Relaxed structures: P63/mmc YSF(10-10) on P-421m BaTe3(001)

2 cells of YSF(10-10) on 2 of BaTe3(001), with [1-210] along [100]; the film is strained by −1.0% and −4.6% in the plane and +2.1% along its normal. The learned potential PET-MAD placed the film on the substrate, for up to three pairs of terminations. DFT then relaxed up to 6 Å on each side of the interface, with the rest of the substrate held and the rest of the film rigid, and the same atoms of each slab alone.

The interface (20 Ba, 48 F, 48 S, 60 Te and 48 Y atoms), relaxed in r2SCAN+rVV10:
224
Lattice="7.9709 0 0 0 15.9417 0 0 0 57.6" pbc="T T F"
Te 6.367 2.402 6.563
Te 1.576 5.581 6.564
Te 6.367 10.373 6.563
Te 1.576 13.551 6.564
Te 7.957 3.99 8.214
Te 7.957 11.961 8.214
Ba 7.967 0.017 8.648
Ba 3.975 4.002 8.649
Ba 7.967 7.987 8.648
Ba 3.975 11.973 8.649
Te 3.991 0.011 9.419
Te 3.991 7.982 9.419
Te 2.314 1.675 10.912
Te 5.655 6.306 10.911
Te 2.314 9.646 10.912
Te 5.655 14.277 10.911
Te 6.323 2.346 10.955
Te 1.638 5.632 10.954
Te 6.323 10.317 10.955
Te 1.638 13.603 10.954
Te 0 3.985 12.579
Te 0 11.956 12.579
Ba 0 0 13.116
Ba 3.985 3.985 13.116
Ba 0 7.971 13.116
Ba 3.985 11.956 13.116
Te 3.985 0 13.653
Te 3.985 7.971 13.653
Te 2.385 1.601 15.313
Te 6.37 2.385 15.345
Te 1.601 5.586 15.345
Te 5.586 6.37 15.313
Te 2.385 9.572 15.313
Te 6.37 10.356 15.345
Te 1.601 13.557 15.345
Te 5.586 14.341 15.313
Te 0 3.985 17.005
Te 0 11.956 17.005
Ba 0 0 17.542
Ba 3.985 3.985 17.542
Ba 0 7.971 17.542
Ba 3.985 11.956 17.542
Te 3.985 0 18.08
Te 3.985 7.971 18.08
Te 2.385 1.601 19.74
Te 5.586 6.37 19.74
Te 2.385 9.572 19.74
Te 5.586 14.341 19.74
Te 6.37 2.385 19.771
Te 1.601 5.586 19.771
Te 6.37 10.356 19.771
Te 1.601 13.557 19.771
Te 0 3.985 21.431
Te 0 11.956 21.431
Ba 0 0 21.969
Ba 3.985 3.985 21.969
Ba 0 7.971 21.969
Ba 3.985 11.956 21.969
Te 3.985 0 22.506
Te 3.985 7.971 22.506
Te 5.68 14.308 24.06
Te 2.277 1.497 24.18
Te 2.392 9.536 24.16
Te 6.406 10.243 24.159
Te 1.669 13.556 24.238
Te 6.246 2.223 24.455
Te 1.699 5.428 24.539
Te 5.406 6.357 24.47
Te 0.079 11.834 25.737
Te 0.207 3.583 25.935
Ba 4.154 11.83 26.343
Ba 0.053 15.816 26.488
Ba 0.297 7.906 26.736
Te 3.982 7.921 26.776
Ba 3.638 2.834 26.963
Te 3.915 15.056 27.194
Te 5.708 5.601 27.293
Te 2.5 9.927 28.482
Te 6.054 14.077 28.68
Te 1.942 13.936 28.772
F 2.595 4.189 28.921
S 0.536 1.511 29.586
F 6.593 3.882 29.559
S 0.501 6.887 29.798
S 4.412 1.693 29.865
S 4.318 6.98 30.016
Y 0.686 4.213 30.156
Y 4.564 4.391 30.334
Y 2.442 0.222 30.997
Y 6.441 0.333 30.991
Y 2.416 8.373 31.13
F 2.529 4.459 31.413
Y 6.426 7.581 31.433
F 6.47 12.087 31.406
F 2.45 11.85 31.495
F 6.337 5.307 31.568
F 0.326 3.908 32.302
S 0.263 9.479 32.345
S 0.424 14.83 32.266
S 4.464 14.843 32.278
S 4.596 9.49 32.373
F 4.593 3.831 32.458
Y 4.481 12.162 32.546
Y 0.461 12.154 32.571
S 2.449 1.556 33.441
S 6.462 1.544 33.47
S 2.442 6.873 33.532
Y 2.498 4.208 33.697
Y 6.47 4.2 33.694
F 6.459 12.614 33.762
F 2.459 12.673 33.752
S 6.459 6.804 33.992
Y 0.477 0.218 34.694
Y 4.456 0.224 34.685
F 0.501 4.161 34.727
F 4.453 4.242 34.783
Y 0.499 8.305 34.779
Y 4.428 8.289 34.774
F 0.487 11.767 34.786
F 4.449 11.808 34.778
F 2.47 4.248 35.992
F 6.455 4.248 35.992
S 2.47 9.572 36.003
S 6.455 9.572 36.003
Y 2.47 12.215 35.983
Y 6.455 12.215 35.983
S 2.471 14.858 36.001
S 6.456 14.858 36.001
S 0.476 1.601 37.147
S 4.462 1.601 37.147
S 0.479 6.888 37.148
S 4.465 6.888 37.148
Y 0.477 4.244 37.172
Y 4.462 4.244 37.172
F 0.477 12.215 37.162
F 4.463 12.215 37.162
Y 2.47 0.259 38.354
Y 6.456 0.259 38.354
F 2.47 4.24 38.35
F 6.455 4.24 38.35
Y 2.47 8.229 38.356
Y 6.455 8.229 38.356
F 2.47 12.214 38.365
F 6.455 12.214 38.365
Y 0.477 12.215 39.544
Y 4.463 12.215 39.544
F 0.477 4.248 39.553
F 4.462 4.248 39.553
S 0.477 9.572 39.564
S 4.462 9.572 39.564
S 0.478 14.858 39.562
S 4.464 14.858 39.562
S 2.469 1.601 40.708
S 6.454 1.601 40.708
Y 2.47 4.244 40.732
Y 6.455 4.244 40.732
S 2.472 6.888 40.709
S 6.457 6.888 40.709
F 2.47 12.215 40.723
F 6.455 12.215 40.723
Y 0.478 0.259 41.915
Y 4.463 0.259 41.915
F 0.477 4.24 41.911
F 4.462 4.24 41.911
Y 0.477 8.229 41.917
Y 4.462 8.229 41.917
F 0.477 12.214 41.926
F 4.463 12.214 41.926
F 2.47 4.248 43.114
F 6.455 4.248 43.114
S 2.47 9.572 43.125
S 6.455 9.572 43.125
Y 2.47 12.215 43.105
Y 6.455 12.215 43.105
S 2.471 14.858 43.123
S 6.456 14.858 43.123
S 0.476 1.601 44.268
S 4.462 1.601 44.268
Y 0.477 4.244 44.293
Y 4.462 4.244 44.293
S 0.479 6.888 44.269
S 4.465 6.888 44.269
F 0.477 12.215 44.283
F 4.463 12.215 44.283
Y 2.471 0.371 45.534
Y 6.457 0.371 45.534
F 2.471 3.905 45.517
F 6.457 3.905 45.517
Y 2.472 8.161 45.511
Y 6.458 8.161 45.511
F 2.471 12.264 45.563
F 6.456 12.264 45.563
S 0.48 9.649 46.408
S 4.465 9.649 46.408
F 0.478 4.806 46.523
F 4.463 4.806 46.523
Y 0.476 12.253 46.636
Y 4.462 12.253 46.636
S 0.479 14.912 46.694
S 4.464 14.912 46.694
Y 2.467 4.456 47.742
Y 6.452 4.456 47.742
S 2.473 1.734 47.932
S 6.458 1.734 47.932
S 2.474 7.148 48.044
S 6.459 7.148 48.044
F 2.471 12.588 47.971
F 6.456 12.588 47.971
F 0.479 11.311 48.815
F 4.464 11.311 48.815
F 0.477 4.31 48.895
F 4.462 4.31 48.895
Y 0.478 8.916 49.011
Y 4.464 8.916 49.011
Y 0.482 0.184 49.05
Y 4.467 0.184 49.05
Y 2.474 12.204 50.162
Y 6.459 12.204 50.162
S 2.476 14.98 50.326
S 6.462 14.98 50.326
S 2.471 9.567 50.608
S 6.457 9.567 50.608
F 0.482 12.431 51.082
F 4.467 12.431 51.082

The strained slab of P63/mmc YSF(10-10) alone (48 F, 48 S and 48 Y atoms), relaxed in r2SCAN+rVV10:
144
Lattice="7.9709 0 0 0 15.9417 0 0 0 35.84" pbc="T T F"
F 2.507 4.375 6.985
F 6.493 4.376 6.989
S 0.515 1.515 7.443
S 4.5 1.516 7.444
S 0.516 6.905 7.768
S 4.501 6.905 7.768
Y 0.515 4.15 7.909
Y 4.499 4.151 7.907
Y 2.508 0.874 9.045
Y 6.494 0.875 9.046
Y 2.508 8.097 9.004
Y 6.494 8.096 9.004
F 2.506 3.274 9.241
F 6.496 3.271 9.242
F 2.508 12.191 9.184
F 6.493 12.19 9.184
S 0.515 15.043 10.018
S 4.5 15.043 10.017
F 0.514 4.514 10.106
F 4.501 4.511 10.104
S 0.515 9.631 10.136
S 4.501 9.631 10.136
Y 0.514 12.351 10.322
Y 4.5 12.351 10.321
Y 2.506 4.21 11.437
Y 6.492 4.209 11.436
S 2.507 6.86 11.353
S 6.492 6.86 11.353
F 2.507 12.694 11.542
F 6.493 12.694 11.542
S 2.507 1.608 11.65
S 6.492 1.608 11.651
Y 0.515 0.111 12.538
Y 4.5 0.111 12.538
F 0.514 4.223 12.504
F 4.499 4.225 12.504
Y 0.514 8.259 12.522
Y 4.499 8.259 12.522
F 0.514 11.812 12.548
F 4.499 11.813 12.547
F 2.506 4.171 13.775
F 6.492 4.171 13.775
S 2.506 9.495 13.786
S 6.492 9.495 13.786
Y 2.506 12.138 13.766
Y 6.492 12.138 13.766
S 2.507 14.781 13.784
S 6.493 14.781 13.784
S 0.512 1.524 14.93
S 4.498 1.524 14.93
S 0.516 6.81 14.931
S 4.501 6.81 14.931
F 0.514 12.138 14.945
F 4.499 12.138 14.945
Y 0.513 4.167 14.954
Y 4.499 4.167 14.954
Y 2.507 0.181 16.137
Y 6.492 0.181 16.137
F 2.506 4.162 16.133
F 6.492 4.162 16.133
Y 2.506 8.152 16.139
Y 6.492 8.152 16.139
F 2.506 12.137 16.148
F 6.492 12.137 16.148
F 0.513 4.171 17.336
F 4.499 4.171 17.336
S 0.513 9.495 17.347
S 4.499 9.495 17.347
Y 0.514 12.138 17.327
Y 4.499 12.138 17.327
S 0.515 14.781 17.345
S 4.5 14.781 17.345
S 2.505 1.524 18.49
S 6.491 1.524 18.49
Y 2.506 4.167 18.515
Y 6.492 4.167 18.515
S 2.509 6.81 18.491
S 6.494 6.81 18.491
F 2.506 12.138 18.505
F 6.492 12.138 18.505
Y 0.514 0.181 19.698
Y 4.5 0.181 19.698
F 0.514 4.162 19.694
F 4.499 4.162 19.694
Y 0.513 8.152 19.7
Y 4.499 8.152 19.7
F 0.514 12.137 19.708
F 4.499 12.137 19.708
F 2.506 4.171 20.897
F 6.492 4.171 20.897
S 2.506 9.495 20.907
S 6.492 9.495 20.907
Y 2.506 12.138 20.887
Y 6.492 12.138 20.887
S 2.507 14.781 20.906
S 6.493 14.781 20.906
S 0.512 1.524 22.051
S 4.498 1.524 22.051
Y 0.513 4.167 22.076
Y 4.499 4.167 22.076
S 0.516 6.81 22.052
S 4.501 6.81 22.052
F 0.514 12.138 22.066
F 4.499 12.138 22.066
Y 2.508 0.293 23.317
Y 6.493 0.293 23.317
F 2.507 3.828 23.299
F 6.493 3.828 23.299
Y 2.509 8.084 23.293
Y 6.494 8.084 23.293
F 2.507 12.187 23.345
F 6.493 12.187 23.345
S 0.516 9.572 24.191
S 4.501 9.572 24.191
F 0.514 4.729 24.306
F 4.5 4.729 24.306
Y 0.512 12.176 24.419
Y 4.498 12.176 24.419
S 0.515 14.835 24.477
S 4.501 14.835 24.477
Y 2.504 4.379 25.525
Y 6.489 4.379 25.525
S 2.51 1.657 25.715
S 6.495 1.657 25.715
S 2.51 7.071 25.827
S 6.495 7.071 25.827
F 2.507 12.51 25.753
F 6.493 12.51 25.753
F 0.515 11.234 26.597
F 4.501 11.234 26.597
F 0.513 4.233 26.677
F 4.499 4.233 26.677
Y 0.518 0.107 26.833
Y 4.504 0.107 26.833
Y 0.515 8.839 26.794
Y 4.5 8.839 26.794
Y 2.51 12.127 27.944
Y 6.495 12.127 27.944
S 2.513 14.903 28.109
S 6.498 14.903 28.109
S 2.508 9.49 28.391
S 6.493 9.49 28.391
F 0.518 12.353 28.865
F 4.504 12.353 28.865
